Relaxed structures from a DFT study of Ru on Zr's site in ZrN (Fm-3m)

They can include metastable forms and reference structures, such as a clean host or a free molecule. Learned potentials proposed many of the starting structures, and made any amorphous part.

A periodic cell (N64RuZr63), relaxed in PBEsol:
128
Lattice="0 9.1045 9.1045 9.1045 0 9.1045 9.1045 9.1045 0" pbc="T T T"
N 2.273 2.277 2.275
N 4.55 4.553 2.274
Zr 6.843 4.561 2.28
N 6.827 6.831 2.275
Zr 6.854 9.106 2.265
N 9.103 9.106 2.25
Zr 11.351 9.106 2.265
Zr 2.278 2.263 4.543
Zr 6.822 6.844 4.542
N 9.102 6.838 4.536
Zr 11.382 6.844 4.543
N 6.834 9.106 4.535
N 11.371 9.106 4.534
N 9.102 11.374 4.536
N 4.55 2.276 4.551
Zr 6.822 2.264 4.557
Zr 0 4.554 4.554
N 2.273 4.554 4.552
Zr 4.548 4.554 4.553
N 6.828 4.554 4.552
Zr 9.105 4.553 4.554
N 4.55 6.831 4.552
Zr 9.105 9.106 4.612
Zr 13.652 9.106 4.554
N 6.827 2.277 6.828
Zr 6.843 4.547 6.824
N 9.102 4.536 6.836
Zr 11.362 4.547 6.824
N 4.55 4.554 6.829
N 2.274 6.83 6.828
Zr 4.546 6.829 6.844
N 6.821 6.825 6.823
Zr 9.1 6.812 6.828
N 11.384 6.825 6.823
Zr 13.664 6.828 6.844
N 4.534 9.106 6.836
Zr 6.826 9.106 6.809
N 9.102 9.106 6.835
Zr 11.378 9.106 6.807
N 13.669 9.106 6.837
Zr 4.545 11.383 6.844
N 6.821 11.387 6.823
Zr 9.1 11.4 6.828
N 11.384 11.387 6.823
Zr 13.664 11.383 6.844
Zr 6.843 13.666 6.824
N 9.102 13.676 6.836
Zr 11.362 13.665 6.824
Zr 9.1 2.266 6.854
Zr 9.1 15.946 6.854
N 9.103 2.251 9.103
N 6.834 4.539 9.104
N 11.371 4.538 9.104
Zr 4.548 4.553 9.102
Zr 9.105 4.612 9.103
Zr 13.652 4.554 9.102
N 4.533 6.837 9.104
Zr 6.807 6.828 9.106
N 9.102 6.837 9.104
Zr 11.397 6.827 9.106
N 13.671 6.838 9.104
Zr 2.264 6.854 9.105
Zr 15.941 6.855 9.105
N 2.246 9.106 9.103
Zr 4.607 9.106 9.103
N 6.834 9.106 9.104
Zr 9.104 9.106 9.103
N 11.372 9.106 9.104
Zr 13.595 9.106 9.103
N 15.955 9.106 9.103
Ru 18.205 9.106 9.106
Zr 2.264 11.358 9.105
N 4.533 11.375 9.104
Zr 6.807 11.384 9.106
N 9.102 11.375 9.104
Zr 11.397 11.385 9.106
N 13.671 11.374 9.104
Zr 15.941 11.357 9.106
Zr 9.105 13.6 9.103
N 6.834 13.673 9.104
N 11.371 13.674 9.104
N 9.103 15.961 9.103
Zr 9.1 2.265 11.353
Zr 6.843 4.546 11.384
N 9.102 4.536 11.372
Zr 11.362 4.547 11.384
Zr 4.545 6.828 11.363
N 6.821 6.825 11.385
Zr 9.1 6.813 11.38
N 11.384 6.825 11.385
Zr 13.664 6.828 11.364
N 4.535 9.106 11.373
Zr 6.827 9.106 11.4
N 9.102 9.106 11.372
Zr 11.377 9.106 11.401
N 13.669 9.106 11.372
Zr 4.545 11.383 11.363
N 6.821 11.387 11.385
Zr 9.1 11.398 11.38
N 11.384 11.387 11.385
Zr 13.664 11.384 11.364
N 15.931 11.381 11.379
N 9.102 13.675 11.372
Zr 11.362 13.666 11.384
N 13.655 13.658 11.379
Zr 9.1 15.947 11.353
N 11.378 15.935 11.38
Zr 9.105 9.106 13.599
Zr 15.927 11.368 13.647
Zr 6.822 6.844 13.662
N 9.102 6.838 13.672
Zr 11.382 6.844 13.662
N 6.834 9.106 13.673
N 11.371 9.106 13.674
Zr 13.652 9.106 13.658
N 9.102 11.374 13.672
Zr 11.382 11.368 13.662
N 13.655 11.381 13.656
N 11.377 13.658 13.656
Zr 13.653 13.658 13.658
N 15.932 13.658 13.656
N 13.655 15.936 13.656
Zr 6.853 9.106 15.942
Zr 11.352 9.106 15.942
N 11.378 11.382 15.933
N 13.655 13.658 15.934
N 15.931 15.935 15.933
N 9.103 9.106 15.961
